Relaxed point defects in Mg6Se5S (C2/m)

Each is one defect in a periodic cell, named by the atoms that it adds and removes. Nearby atoms may have rearranged, and its site needn't be the most stable one. Unless it was free, the lattice is the bulk crystal's, which may come from another functional.

Fe in place of one Mg atom (FeMg23S4Se20, atomic moments summing to 3.7 μB), relaxed in r2SCAN:
48
Lattice="-5.5423 5.7593 6.2666 -5.5423 -5.7593 6.2666 7.7581 5.7593 6.2693" pbc="T T T"
Se -1.087 1.889 3.155
Mg -3.342 -1.865 4.674
Fe 0.077 -0.004 4.668
Mg -3.346 1.86 4.679
Mg -0.026 3.876 4.684
Se -2.176 -0.003 6.242
Se -5.538 -1.925 6.263
Se -5.536 1.919 6.262
Se 1.1 1.905 6.252
Se -2.218 3.839 6.268
Se 4.437 3.835 6.264
Mg -1.074 1.865 7.843
Mg 2.245 3.883 7.848
Mg -1.154 5.759 7.846
Mg -4.405 -3.893 7.852
Mg -1.082 -1.868 7.851
Mg -4.493 -0.001 7.857
Mg -4.412 3.894 7.861
Mg 5.491 5.753 7.864
Se -3.325 -1.919 9.393
S -6.65 -0.007 9.397
S 0.004 -0.003 9.4
Se -3.321 1.919 9.392
Se 3.326 1.922 9.398
Se -6.64 3.849 9.41
Se -0.003 3.839 9.398
S -3.356 5.762 9.41
S 3.325 5.759 9.394
Se -0.001 7.682 9.398
Mg -8.811 -0.002 10.941
Mg -2.153 -0.001 10.937
Mg -5.57 1.878 10.937
Mg 1.08 1.868 10.943
Mg -2.255 3.897 10.942
Mg 1.169 5.758 10.941
Mg -2.26 7.621 10.947
Mg 1.084 9.649 10.945
Se -4.429 0.003 12.528
Se 2.216 0.001 12.528
Se -7.756 1.917 12.533
Se -1.109 1.923 12.535
Se -4.455 3.868 12.505
Se -1.104 5.757 12.534
Mg -3.298 1.872 14.119
Mg 0.036 3.881 14.122
Mg -3.383 5.764 14.114
Mg 0.035 7.635 14.125
Se -2.213 3.833 15.661

Fe in place of one Mg atom (FeMg23S4Se20, charge +2, atomic moments summing to 3.7 μB), relaxed in r2SCAN:
48
Lattice="-5.5423 5.7593 6.2666 -5.5423 -5.7593 6.2666 7.7581 5.7593 6.2693" pbc="T T T"
Se -0.004 -0.002 0.004
Se -1.09 1.903 3.163
Mg -3.356 -1.88 4.675
Fe 0.138 -0.025 4.68
Mg -3.344 1.902 4.667
Mg -0.052 3.902 4.658
Se -2.007 0.003 6.135
Se 1.058 1.826 6.175
Se -5.514 -1.895 6.273
Se -5.519 1.906 6.283
Se -2.213 3.846 6.295
Se 4.435 3.81 6.278
Mg -1.006 5.756 7.741
Mg -4.443 -3.863 7.832
Mg -4.426 3.867 7.834
Mg 5.49 5.784 7.848
Mg -1.065 -1.886 7.874
Mg -1.076 1.879 7.876
Mg 2.301 3.97 7.927
Mg -4.652 0.002 7.971
Se -3.319 -1.899 9.363
S -6.711 0.015 9.424
S 0.009 -0.001 9.385
Se -3.33 1.897 9.363
Se 3.312 1.94 9.379
Se -0.002 3.842 9.377
S 3.346 5.774 9.42
Se -0.007 7.663 9.385
Se -6.622 3.917 9.462
S -3.508 5.755 9.512
Mg -2.12 0.003 10.909
Mg -5.582 1.855 10.947
Mg 1.081 1.862 10.943
Mg -2.232 3.847 10.943
Mg 1.164 5.76 10.948
Mg -2.225 7.645 10.936
Mg 1.082 9.656 10.939
Mg -8.851 -0.004 10.974
Se -4.374 -0.018 12.498
Se -1.11 1.931 12.524
Se -4.465 3.864 12.478
Se -1.123 5.744 12.514
Se -7.765 1.912 12.561
Mg -0.002 3.885 14.099
Mg -3.371 5.738 14.141
Mg -0.011 7.593 14.083
Mg -3.255 1.83 14.164
Se -2.231 3.831 15.662

Fe in place of one Mg atom (FeMg23S4Se20, charge +4, atomic moments summing to 3.7 μB), relaxed in r2SCAN:
48
Lattice="-5.5423 5.7593 6.2666 -5.5423 -5.7593 6.2666 7.7581 5.7593 6.2693" pbc="T T T"
Se -1.047 1.822 3.228
Mg -3.362 -1.9 4.7
Fe 0.083 -0.001 4.654
Mg -3.362 1.901 4.701
Mg -0.037 3.929 4.669
Se -2.021 0.001 6.145
Se 1.041 1.817 6.137
Se -5.538 -1.93 6.308
Se -5.539 1.927 6.306
Se -2.212 3.835 6.296
Se 4.422 3.798 6.281
Se 7.732 5.758 6.271
Mg -1.009 5.758 7.749
Mg -4.405 -3.904 7.841
Mg -4.406 3.898 7.839
Mg 5.485 5.759 7.832
Mg -1.065 -1.872 7.884
Mg -1.063 1.872 7.885
Mg -4.67 -0.002 7.973
Mg 2.324 3.997 7.954
Se -3.32 -1.898 9.352
S -6.717 -0.002 9.429
S 0.02 -0.001 9.387
Se -3.321 1.893 9.351
Se 3.329 1.941 9.382
Se 0.022 3.831 9.368
Se 0.02 7.686 9.367
Se -6.594 3.937 9.492
S -3.481 5.755 9.48
S 3.368 5.759 9.461
Mg -2.123 -0.001 10.912
Mg -5.581 1.829 10.933
Mg 1.08 1.852 10.94
Mg -2.235 3.874 10.891
Mg -2.235 7.639 10.89
Mg 1.079 9.665 10.94
Mg -8.847 -0.001 10.979
Mg 1.165 5.759 10.955
Se -4.506 3.936 12.402
Se -4.371 0.001 12.502
Se -1.118 1.957 12.543
Se -1.15 5.757 12.474
Se -7.755 1.923 12.561
Mg -0.042 3.967 14.062
Mg -0.04 7.547 14.062
Mg -3.217 1.763 14.22
Mg -3.377 5.757 14.152
Se -2.215 3.818 15.652

Fe in place of one Mg atom (FeMg23S4Se20, charge -2, atomic moments summing to 2.1 μB), loosely relaxed in r2SCAN:
48
Lattice="-5.5423 5.7593 6.2666 -5.5423 -5.7593 6.2666 7.7581 5.7593 6.2693" pbc="T T T"
Se -1.144 1.877 3.05
Mg 0.019 0.047 4.629
Mg -3.347 -1.876 4.659
Mg -3.283 1.906 4.659
Se -2.242 -0.014 6.231
Se 1.153 1.766 6.239
Se -2.331 3.842 6.216
Se 4.459 3.838 6.265
Fe 0.054 3.823 6.813
Mg -1.1 -1.887 7.83
Mg -4.393 3.886 7.801
Mg 5.522 5.808 7.826
Mg -4.44 -3.847 7.882
Mg -4.541 -0.049 7.901
Mg -1.122 1.744 7.877
Mg 2.385 3.923 7.929
Mg -1.25 5.845 7.859
Se -3.254 -1.923 9.326
S -6.719 0.095 9.265
S 0 -0.021 9.407
Se -3.334 1.91 9.361
Se 3.327 1.913 9.399
Se -6.638 3.841 9.372
Se -0.009 3.836 9.426
S -3.336 5.763 9.361
S 3.34 5.767 9.408
Se -0.001 7.676 9.399
Mg -8.726 -0.026 10.887
Mg -2.219 -0.046 10.928
Mg -5.606 1.792 10.882
Mg 1.063 1.874 10.915
Mg -2.266 3.886 10.91
Mg 1.156 5.747 10.918
Mg -2.301 7.674 10.921
Mg 1.098 9.64 10.94
Se 2.216 0.011 12.486
Se -4.381 0.119 12.487
Se -7.782 1.929 12.49
Se -1.113 1.935 12.487
Se -4.453 3.828 12.494
Se 2.223 3.833 12.508
Se -1.116 5.746 12.48
Se 2.218 7.672 12.479
Mg -3.305 1.872 14.074
Mg 0.064 3.897 14.138
Mg -3.385 5.74 14.087
Mg 0.034 7.613 14.071
Se -2.24 3.837 15.614

Fe in place of one Mg atom (FeMg23S4Se20, charge -4), loosely relaxed in r2SCAN:
48
Lattice="-5.5423 5.7593 6.2666 -5.5423 -5.7593 6.2666 7.7581 5.7593 6.2693" pbc="T T T"
Se -1.136 1.885 3.03
Mg -3.34 -1.878 4.642
Mg 0.047 0.092 4.643
Mg -3.269 1.947 4.644
Se -2.237 -0.022 6.211
Se 1.114 1.87 6.22
Se -2.263 3.838 6.162
Se -5.524 -1.924 6.256
Se 4.468 3.838 6.263
Fe -0.021 3.836 7.191
Mg -1.092 -1.884 7.82
Mg -4.314 3.887 7.757
Mg 5.523 5.796 7.838
Mg -4.431 -3.845 7.872
Mg -4.526 -0.05 7.895
Mg -1.121 1.733 7.873
Mg 2.372 3.912 7.898
Mg -1.25 5.861 7.856
S -6.707 0.089 9.242
Se -3.242 -1.927 9.31
Se -3.347 1.901 9.349
S -3.345 5.779 9.34
S -0.015 -0.033 9.399
Se 3.342 1.904 9.403
Se -6.608 3.842 9.36
S 3.356 5.762 9.411
Se -0.021 7.691 9.392
Se -0.011 3.836 9.523
Mg -8.71 -0.064 10.871
Mg -5.579 1.747 10.895
Mg 1.049 1.879 10.908
Mg -2.243 3.889 10.902
Mg 1.147 5.738 10.909
Mg -2.335 7.668 10.944
Mg 1.089 9.643 10.909
Mg -2.264 -0.041 10.951
Se -4.421 0.021 12.463
Se -7.774 1.938 12.476
Se -1.112 1.918 12.525
Se -4.436 3.829 12.47
Se -1.11 5.758 12.521
Se 2.223 7.675 12.463
Mg -3.349 1.811 14.023
Mg -3.415 5.802 14.032
Mg 0.047 3.893 14.128
Mg 0.041 7.625 14.08
Se -2.268 3.834 15.58
Se -3.325 5.764 18.736

Fe in place of one Mg atom (FeMg23S4Se20, charge -3, atomic moments summing to 1.6 μB), loosely relaxed in r2SCAN:
48
Lattice="-5.5423 5.7593 6.2666 -5.5423 -5.7593 6.2666 7.7581 5.7593 6.2693" pbc="T T T"
Se -1.137 1.881 3.035
Mg 0.01 0.05 4.64
Mg -3.339 -1.877 4.653
Mg -3.273 1.916 4.65
Se -2.248 -0.021 6.236
Se 1.128 1.781 6.227
Se -2.31 3.84 6.192
Se 4.462 3.84 6.266
Fe 0.036 3.833 6.918
Mg -1.099 -1.887 7.829
Mg -4.364 3.886 7.783
Mg 5.525 5.802 7.832
Mg -4.433 -3.848 7.881
Mg -4.53 -0.047 7.9
Mg -1.123 1.751 7.871
Mg 2.382 3.916 7.9
Mg -1.255 5.842 7.867
Se -3.25 -1.925 9.323
S -6.71 0.088 9.251
S -0.003 -0.026 9.399
Se -3.341 1.916 9.364
Se 3.331 1.91 9.4
Se -6.629 3.84 9.366
S -3.344 5.762 9.368
S 3.344 5.765 9.406
Se -0.003 7.685 9.393
Se -0.013 3.839 9.453
Mg -8.718 -0.036 10.879
Mg -2.241 -0.042 10.942
Mg -5.611 1.785 10.887
Mg 1.056 1.877 10.906
Mg -2.246 3.886 10.919
Mg 1.15 5.744 10.908
Mg -2.312 7.674 10.938
Mg 1.09 9.642 10.929
Se -4.41 0.107 12.485
Se -7.785 1.933 12.494
Se -1.101 1.923 12.504
Se -4.439 3.826 12.495
Se 2.23 3.835 12.508
Se -1.099 5.753 12.497
Se 2.221 7.675 12.471
Mg -3.315 1.856 14.058
Mg 0.059 3.894 14.132
Mg -3.392 5.759 14.066
Mg 0.039 7.617 14.075
Se -2.25 3.836 15.608
Se -3.325 5.766 18.746

Fe in place of one Mg atom (FeMg23S4Se20, charge -1, atomic moments summing to 2.9 μB), loosely relaxed in r2SCAN:
48
Lattice="-5.5423 5.7593 6.2666 -5.5423 -5.7593 6.2666 7.7581 5.7593 6.2693" pbc="T T T"
Se -1.146 1.88 3.065
Mg 0.001 0.031 4.631
Mg -3.296 1.879 4.644
Mg -3.355 -1.878 4.666
Se -2.237 -0.009 6.238
Se 1.184 1.742 6.262
Se -2.372 3.842 6.255
Se 4.461 3.838 6.26
Fe 0.032 3.829 6.583
Mg -1.103 -1.89 7.835
Mg 5.527 5.811 7.825
Mg -4.448 -3.844 7.881
Mg -4.548 -0.05 7.9
Mg -1.132 1.732 7.897
Mg -4.439 3.887 7.851
Mg 2.394 3.926 7.914
Mg -1.271 5.854 7.894
Se -3.258 -1.924 9.334
S -6.72 0.094 9.28
Se -0.018 3.84 9.34
S 0.007 -0.018 9.409
Se -3.341 1.91 9.377
Se 3.317 1.92 9.388
Se -6.658 3.84 9.384
S -3.349 5.763 9.383
S 3.332 5.765 9.401
Se 0.008 7.674 9.399
Mg -8.738 -0.005 10.878
Mg -2.183 -0.047 10.909
Mg -5.62 1.807 10.88
Mg 1.078 1.862 10.919
Mg -2.284 3.885 10.925
Mg 1.167 5.765 10.923
Mg -2.271 7.675 10.91
Mg 1.109 9.637 10.955
Se -4.337 0.142 12.511
Se -7.776 1.918 12.498
Se -1.104 1.941 12.475
Se -4.463 3.826 12.506
Se 2.209 3.834 12.485
Se -1.106 5.739 12.472
Se 2.232 7.676 12.489
Mg -3.281 1.905 14.104
Mg 0.076 3.898 14.14
Mg -3.37 5.707 14.117
Mg 0.038 7.61 14.071
Se -2.221 3.838 15.63
Se -3.311 5.766 18.76

Fe in place of one Mg atom (FeMg23S4Se20, charge +1, atomic moments summing to 4.5 μB), loosely relaxed in r2SCAN:
48
Lattice="-5.5423 5.7593 6.2666 -5.5423 -5.7593 6.2666 7.7581 5.7593 6.2693" pbc="T T T"
Se -1.083 1.877 3.162
Mg -3.355 -1.881 4.693
Fe 0.136 -0.005 4.689
Mg -3.353 1.878 4.692
Mg -0.041 3.908 4.665
Se -2.168 -0.002 6.232
Se 1.08 1.854 6.207
Se -5.543 -1.919 6.278
Se -5.542 1.916 6.278
Se -2.215 3.844 6.267
Se 4.431 3.825 6.282
Mg -4.414 -3.881 7.834
Mg -4.415 3.879 7.832
Mg -1.119 5.759 7.81
Mg -1.101 -1.87 7.863
Mg -4.523 -0.002 7.875
Mg -1.098 1.868 7.862
Mg 2.276 3.94 7.889
Mg 5.485 5.759 7.856
Se -3.329 -1.919 9.395
S -6.673 -0.002 9.402
S 0.011 -0.001 9.389
Se -3.329 1.917 9.395
Se 3.329 1.937 9.38
Se 0.006 3.839 9.372
Se -6.625 3.885 9.431
S -3.387 5.758 9.446
S 3.344 5.757 9.434
Se 0.006 7.679 9.372
Mg -8.829 0 10.944
Mg -2.145 -0.002 10.942
Mg -5.586 1.845 10.93
Mg 1.082 1.875 10.944
Mg -2.215 3.869 10.936
Mg 1.162 5.758 10.949
Mg -2.217 7.646 10.936
Mg 1.082 9.643 10.945
Se -4.412 0 12.522
Se 2.207 0 12.529
Se -7.757 1.914 12.535
Se -1.113 1.931 12.547
Se -4.465 3.901 12.474
Se -1.132 5.757 12.502
Mg 0.015 3.912 14.096
Mg -3.36 5.759 14.143
Mg 0.015 7.604 14.097
Mg -3.264 1.813 14.16
Se -2.213 3.823 15.647

Fe in place of one Mg atom (FeMg23S4Se20, charge +3, atomic moments summing to 3 μB), relaxed in r2SCAN:
48
Lattice="-5.5423 5.7593 6.2666 -5.5423 -5.7593 6.2666 7.7581 5.7593 6.2693" pbc="T T T"
Se -1.055 1.822 3.225
Fe 0.12 -0.001 4.64
Mg -3.357 -1.897 4.705
Mg -3.357 1.897 4.706
Mg -0.039 3.915 4.674
Se -2.033 0.001 6.159
Se 1.048 1.819 6.153
Se -5.54 -1.926 6.299
Se -5.541 1.923 6.297
Se -2.218 3.841 6.294
Se 4.428 3.811 6.287
Mg -4.419 -3.888 7.832
Mg -4.42 3.884 7.83
Mg -1.016 5.758 7.751
Mg 5.502 5.76 7.846
Mg -1.068 -1.871 7.879
Mg -1.067 1.87 7.881
Mg -4.658 -0.002 7.966
Mg 2.321 3.991 7.953
Se -3.321 -1.896 9.359
S -6.713 -0.002 9.416
S 0.016 -0.001 9.391
Se -3.322 1.892 9.358
Se 3.33 1.94 9.373
Se 0.016 3.831 9.371
Se 0.014 7.686 9.369
Se -6.603 3.937 9.489
S -3.474 5.756 9.479
S 3.358 5.759 9.457
Mg -2.119 -0.001 10.917
Mg -5.584 1.842 10.939
Mg 1.083 1.848 10.939
Mg -2.233 3.858 10.905
Mg -2.233 7.656 10.904
Mg 1.081 9.668 10.938
Mg -8.851 -0.001 10.972
Mg 1.162 5.758 10.954
Se -4.5 3.934 12.417
Se -4.374 0 12.506
Se 2.201 -0.002 12.533
Se -1.115 1.945 12.55
Se -1.14 5.757 12.474
Se -7.762 1.916 12.559
Mg -0.04 3.953 14.054
Mg -3.386 5.756 14.143
Mg -0.04 7.562 14.054
Mg -3.221 1.767 14.22
Se -2.214 3.818 15.644

Fe in place of one Mg atom (FeMg23S4Se20, charge +3, atomic moments summing to 3.1 μB), relaxed in HSE06:
48
Lattice="-5.5423 5.7593 6.2666 -5.5423 -5.7593 6.2666 7.7581 5.7593 6.2693" pbc="T T T"
Se -1.075 1.849 3.207
Fe 0.138 -0.002 4.617
Mg -3.364 -1.897 4.684
Mg -3.364 1.898 4.685
Mg -0.04 3.919 4.677
Se -2.019 0.001 6.149
Se 1.063 1.847 6.168
Se -5.525 -1.914 6.3
Se -5.526 1.913 6.3
Se -2.215 3.832 6.288
Se 4.428 3.804 6.279
Se 7.736 5.758 6.278
Mg -4.411 -3.897 7.84
Mg -4.412 3.894 7.839
Mg -1.037 5.759 7.762
Mg 5.487 5.76 7.844
Mg -1.047 -1.883 7.88
Mg -1.047 1.881 7.883
Mg 2.3 3.968 7.929
Mg -4.68 -0.002 7.984
Se -3.317 -1.895 9.353
S -6.727 -0.002 9.435
S 0.019 -0.002 9.387
Se -3.318 1.891 9.351
Se 3.319 1.936 9.382
Se 0.01 3.839 9.378
S 3.344 5.76 9.443
Se 0.009 7.678 9.377
Se -6.62 3.912 9.472
S -3.451 5.757 9.465
Mg -2.117 -0.002 10.92
Mg -5.584 1.838 10.942
Mg 1.081 1.853 10.937
Mg -2.234 3.879 10.908
Mg -2.233 7.635 10.907
Mg 1.079 9.663 10.936
Mg -8.859 -0.001 10.978
Mg 1.157 5.759 10.955
Se -4.481 3.905 12.435
Se -4.379 0 12.503
Se -1.113 1.951 12.541
Se -1.13 5.757 12.495
Se -7.76 1.926 12.553
Mg -0.026 3.933 14.086
Mg -3.377 5.756 14.131
Mg -0.027 7.58 14.085
Mg -3.242 1.791 14.194
Se -2.223 3.822 15.652

Fe in place of one Mg atom (FeMg23S4Se20, charge +2, atomic moments summing to 2.3 μB), relaxed in HSE06:
48
Lattice="-5.5423 5.7593 6.2666 -5.5423 -5.7593 6.2666 7.7581 5.7593 6.2693" pbc="T T T"
Se -1.071 1.848 3.198
Fe 0.07 0 4.635
Mg -3.346 -1.902 4.696
Mg -3.345 1.901 4.696
Mg -0.033 3.907 4.677
Se -2.024 0 6.152
Se 1.058 1.834 6.171
Se -5.522 -1.922 6.299
Se -5.523 1.919 6.297
Se -2.215 3.845 6.28
Se 4.422 3.803 6.287
Mg -1.065 5.758 7.785
Mg 5.495 5.761 7.844
Mg -4.4 -3.91 7.856
Mg -1.062 -1.879 7.872
Mg -1.061 1.878 7.874
Mg -4.4 3.906 7.854
Mg 2.305 3.98 7.937
Mg -4.651 -0.001 7.967
Se -3.316 -1.893 9.363
S -6.715 -0.003 9.423
S 0.019 -0.001 9.398
Se -3.318 1.889 9.362
Se 3.324 1.936 9.368
Se 0.016 3.832 9.379
Se 0.015 7.685 9.377
Se -6.619 3.911 9.462
S -3.438 5.756 9.458
S 3.349 5.759 9.452
Mg -2.122 -0.001 10.922
Mg -5.578 1.85 10.943
Mg 1.081 1.857 10.943
Mg -2.258 3.891 10.894
Mg -2.257 7.622 10.893
Mg 1.079 9.659 10.942
Mg -8.852 -0.002 10.97
Mg 1.167 5.758 10.963
Se -4.49 3.922 12.435
Se -4.39 0.001 12.518
Se 2.192 -0.002 12.53
Se -7.76 1.912 12.546
Se -1.12 1.952 12.549
Se -1.122 5.757 12.487
Mg -0.017 3.936 14.071
Mg -3.388 5.757 14.122
Mg -0.016 7.578 14.07
Mg -3.236 1.778 14.205
Se -2.219 3.823 15.638

Fe in place of one Mg atom (FeMg23S4Se20, charge +1, atomic moments summing to 4.5 μB), relaxed in HSE06:
48
Lattice="-5.5423 5.7593 6.2666 -5.5423 -5.7593 6.2666 7.7581 5.7593 6.2693" pbc="T T T"
Se -1.076 1.856 3.179
Mg -3.355 -1.881 4.689
Fe 0.095 -0.004 4.674
Mg -3.354 1.88 4.689
Mg -0.034 3.905 4.668
Se -2.13 -0.001 6.201
Se 1.068 1.847 6.198
Se -5.537 -1.924 6.279
Se -5.537 1.922 6.279
Se -2.214 3.842 6.27
Se 4.428 3.819 6.277
Mg -4.407 -3.885 7.842
Mg -4.406 3.883 7.841
Mg -1.118 5.759 7.815
Mg 5.483 5.759 7.848
Mg -1.088 -1.869 7.862
Mg -4.521 -0.001 7.878
Mg -1.087 1.866 7.863
Mg 2.276 3.936 7.891
Se -3.325 -1.915 9.39
S -6.665 -0.001 9.402
S 0.009 -0.001 9.394
Se -3.326 1.913 9.389
Se 3.329 1.934 9.382
Se 0.003 3.836 9.378
Se -6.618 3.903 9.446
S 3.339 5.758 9.426
Se 0.003 7.68 9.377
S -3.41 5.758 9.456
Mg -8.823 -0.001 10.947
Mg -2.142 -0.001 10.934
Mg -5.577 1.851 10.934
Mg 1.079 1.867 10.942
Mg -2.233 3.874 10.935
Mg 1.163 5.758 10.95
Mg -2.233 7.641 10.935
Mg 1.078 9.649 10.941
Se -4.411 -0.001 12.525
Se 2.209 -0.001 12.531
Se -7.757 1.916 12.537
Se -1.114 1.937 12.542
Se -4.476 3.909 12.464
Se -1.121 5.757 12.51
Mg 0.018 3.908 14.104
Mg -3.374 5.758 14.132
Mg 0.017 7.607 14.102
Mg -3.265 1.82 14.159
Se -2.215 3.824 15.651

Fe in place of one Mg atom (FeMg23S4Se20, atomic moments summing to 3.8 μB), relaxed in HSE06:
48
Lattice="-5.5423 5.7593 6.2666 -5.5423 -5.7593 6.2666 7.7581 5.7593 6.2693" pbc="T T T"
Se -1.097 1.888 3.144
Mg -3.346 -1.868 4.681
Fe 0.065 -0.002 4.674
Mg -3.351 1.863 4.683
Mg -0.028 3.883 4.679
Se -2.204 -0.001 6.248
Se -5.537 -1.93 6.272
Se -5.536 1.925 6.269
Se 1.107 1.908 6.255
Se -2.215 3.836 6.259
Se 4.433 3.826 6.264
Mg -1.086 -1.864 7.846
Mg -1.083 1.864 7.842
Mg -1.164 5.758 7.843
Mg 5.473 5.754 7.849
Mg -4.392 -3.899 7.861
Mg -4.491 -0.001 7.857
Mg -4.395 3.897 7.865
Mg 2.253 3.891 7.854
Se -3.325 -1.916 9.401
S -6.65 -0.005 9.392
S 0.005 -0.001 9.396
Se -3.324 1.915 9.403
Se 3.329 1.925 9.399
Se 0.001 3.839 9.388
Se -6.645 3.853 9.4
S -3.337 5.758 9.415
S 3.33 5.756 9.409
Se 0.003 7.682 9.384
Mg -8.805 -0.002 10.939
Mg -2.148 -0.001 10.944
Mg -5.573 1.873 10.939
Mg 1.078 1.871 10.943
Mg -2.245 3.893 10.935
Mg 1.168 5.759 10.945
Mg -2.253 7.623 10.936
Mg 1.078 9.646 10.943
Se -4.429 0.003 12.53
Se -7.756 1.92 12.528
Se -1.11 1.933 12.535
Se -4.439 3.867 12.51
Se -1.113 5.76 12.524
Mg -3.287 1.859 14.126
Mg 0.029 3.893 14.116
Mg -3.375 5.763 14.124
Mg 0.03 7.626 14.117
Se -2.213 3.83 15.662
Se -3.326 5.757 18.799

Fe in place of one Mg atom (FeMg23S4Se20, charge -1, atomic moments summing to 2.9 μB), relaxed in HSE06:
48
Lattice="-5.5423 5.7593 6.2666 -5.5423 -5.7593 6.2666 7.7581 5.7593 6.2693" pbc="T T T"
Se -1.122 1.934 3.116
Fe 0.106 -0.002 4.623
Mg -3.329 -1.861 4.675
Mg -3.329 1.857 4.674
Mg -0.031 3.85 4.682
Se -5.53 -1.932 6.26
Se -2.246 -0.001 6.273
Se -5.529 1.931 6.26
Se 1.121 1.933 6.28
Se -2.224 3.832 6.265
Se 4.438 3.835 6.264
Mg -1.073 -1.854 7.816
Mg -4.464 0 7.836
Mg -1.072 1.852 7.816
Mg 2.232 3.875 7.835
Mg -4.408 -3.922 7.903
Mg -4.408 3.919 7.903
Mg -1.18 5.757 7.856
Mg 5.489 5.759 7.874
Se -3.323 -1.924 9.402
S -6.631 -0.002 9.4
S -0.002 -0.001 9.404
Se -3.321 1.922 9.403
Se 3.323 1.915 9.402
Se -6.666 3.825 9.383
Se -0.006 3.833 9.398
S -3.27 5.758 9.381
S 3.318 5.757 9.399
Se -0.007 7.683 9.398
Mg -8.79 -0.001 10.933
Mg -5.573 1.908 10.947
Mg 1.078 1.878 10.944
Mg -2.279 3.909 10.943
Mg 1.17 5.758 10.943
Mg -2.279 7.608 10.943
Mg 1.077 9.638 10.945
Mg -2.161 -0.002 10.95
Se -11.08 -0.002 12.528
Se -4.449 0 12.522
Se -7.764 1.923 12.532
Se -1.105 1.921 12.529
Se -4.422 3.823 12.547
Se -1.103 5.758 12.534
Mg -3.309 1.882 14.103
Mg 0.045 3.884 14.13
Mg -3.396 5.758 14.1
Mg 0.046 7.632 14.131
Se -2.22 3.843 15.67

Fe in place of one Mg atom (FeMg23S4Se20, charge +4, atomic moments summing to 2.4 μB), relaxed in HSE06:
48
Lattice="-5.5423 5.7593 6.2666 -5.5423 -5.7593 6.2666 7.7581 5.7593 6.2693" pbc="T T T"
Se -1.037 1.82 3.24
Fe 0.168 -0.003 4.6
Mg -3.38 -1.917 4.705
Mg -3.381 1.919 4.705
Mg -0.034 3.967 4.671
Se -2.023 0.002 6.127
Se 1.031 1.832 6.128
Se -5.55 -1.928 6.322
Se -5.55 1.924 6.319
Se -2.201 3.829 6.277
Se 4.42 3.782 6.295
Se 7.715 5.758 6.289
Mg -4.372 -3.889 7.828
Mg -4.374 3.883 7.827
Mg -1.016 5.757 7.752
Mg 5.448 5.759 7.839
Mg -1.071 -1.891 7.89
Mg -1.071 1.891 7.892
Mg -4.684 -0.001 7.981
Mg 2.326 4.015 7.967
Se -3.322 -1.888 9.356
S -6.736 -0.002 9.419
S 0.024 -0.001 9.383
Se -3.323 1.884 9.356
Se 3.321 1.934 9.383
Se 0.028 3.84 9.36
Se 0.027 7.677 9.358
Se -6.583 3.939 9.505
S -3.431 5.756 9.458
S 3.371 5.76 9.495
Mg -2.125 -0.001 10.926
Mg -5.578 1.792 10.937
Mg 1.068 1.87 10.939
Mg -2.222 3.857 10.882
Mg -2.22 7.657 10.88
Mg 1.067 9.646 10.939
Mg -8.832 -0.002 10.985
Mg 1.152 5.758 10.957
Se -4.514 3.92 12.397
Se -4.367 0 12.519
Se -7.745 1.928 12.543
Se -1.172 5.757 12.455
Se -1.12 1.973 12.558
Mg -0.063 3.991 14.058
Mg -3.379 5.757 14.148
Mg -0.061 7.524 14.057
Mg -3.216 1.746 14.232
Se -2.224 3.827 15.653

Fe in place of one Mg atom (FeMg23S4Se20, charge -2, atomic moments summing to 2.3 μB), relaxed in HSE06:
48
Lattice="-5.5423 5.7593 6.2666 -5.5423 -5.7593 6.2666 7.7581 5.7593 6.2693" pbc="T T T"
Fe 0.016 0.002 2.678
Se -1.146 2.062 3.179
Mg -3.309 -1.833 4.694
Mg -3.31 1.836 4.695
Mg 0.011 3.833 4.737
Se -2.196 3.834 6.299
Se 4.423 3.826 6.273
Se -5.521 5.761 6.273
Se 1.09 5.76 6.293
Se -2.319 0.002 6.362
Se 1.141 1.966 6.36
Mg -4.338 -3.72 7.812
Mg -1.048 -1.829 7.827
Mg -1.049 1.832 7.828
Mg -4.337 3.722 7.814
Mg 5.352 5.762 7.837
Mg -4.487 0.002 7.883
Mg 2.21 3.837 7.87
Mg -1.188 5.761 7.913
Se -3.298 -1.906 9.444
S -6.642 0.002 9.427
S -0.01 0.001 9.434
Se -3.297 1.907 9.446
Se -6.687 3.699 9.448
S -3.211 5.759 9.415
S 3.296 5.761 9.402
Se 3.312 1.901 9.453
Se -0.006 3.832 9.452
Se -0.006 7.69 9.453
Mg 1.146 5.761 10.939
Mg -8.794 0.001 10.982
Mg -2.155 0.001 10.981
Mg -5.53 1.927 11.004
Mg 1.079 1.859 10.985
Mg -2.334 3.943 10.965
Mg -2.334 7.578 10.964
Mg 1.08 9.663 10.985
Se -1.119 1.936 12.538
Se 2.207 3.851 12.524
Se 2.207 7.671 12.524
Se -7.739 1.928 12.566
Se -4.4 3.796 12.627
Se -1.086 5.76 12.579
Mg -3.332 1.924 14.137
Mg -3.409 5.76 14.119
Mg 0.028 3.896 14.168
Mg 0.028 7.626 14.169
Se -2.23 3.86 15.722

Fe in place of one Mg atom (FeMg23S4Se20, charge -4), relaxed in HSE06:
48
Lattice="-5.5423 5.7593 6.2666 -5.5423 -5.7593 6.2666 7.7581 5.7593 6.2693" pbc="T T T"
Se -1.067 1.865 3.077
Mg -3.473 1.804 4.565
Mg 0.029 3.997 4.591
Mg -3.257 -1.868 4.653
Fe -1.169 2.015 5.534
Se -2.201 -0.092 6.243
Se 1.163 1.864 6.287
Se 4.458 3.808 6.263
Se -2.255 3.932 6.273
Se 1.132 5.748 6.273
Mg -1.054 -1.863 7.773
Mg -4.367 -0.027 7.752
Mg 2.196 3.768 7.778
Mg -4.394 -3.982 7.946
Mg -4.355 3.92 7.887
Mg -1.177 5.711 7.852
Mg 5.545 5.737 7.898
Mg -1.054 1.816 8.012
S -6.6 -0.001 9.341
Se -6.629 3.743 9.318
S 3.294 5.707 9.332
Se -3.28 -1.928 9.398
S 0.019 -0.046 9.443
Se -3.326 1.883 9.43
Se 3.368 1.889 9.42
Se 0.031 3.812 9.449
S -3.19 5.73 9.359
Se -0.011 7.663 9.407
Mg -8.774 -0.036 10.928
Mg -2.303 3.916 10.949
Mg 1.178 5.721 10.944
Mg -2.323 7.544 10.949
Mg 1.094 9.604 10.945
Mg -2.149 -0.039 10.97
Mg -5.579 1.921 10.952
Mg 1.117 1.855 10.958
Se -7.773 1.915 12.537
Se -1.09 1.895 12.501
Se 2.234 3.797 12.506
Se 2.214 7.646 12.491
Se -4.401 3.742 12.559
Se -1.053 5.718 12.557
Mg -3.312 1.882 14.069
Mg -3.41 5.729 14.05
Mg 0.071 7.62 14.125
Mg 0.111 3.796 14.164
Se -2.229 3.84 15.625
Se -3.349 5.734 18.761
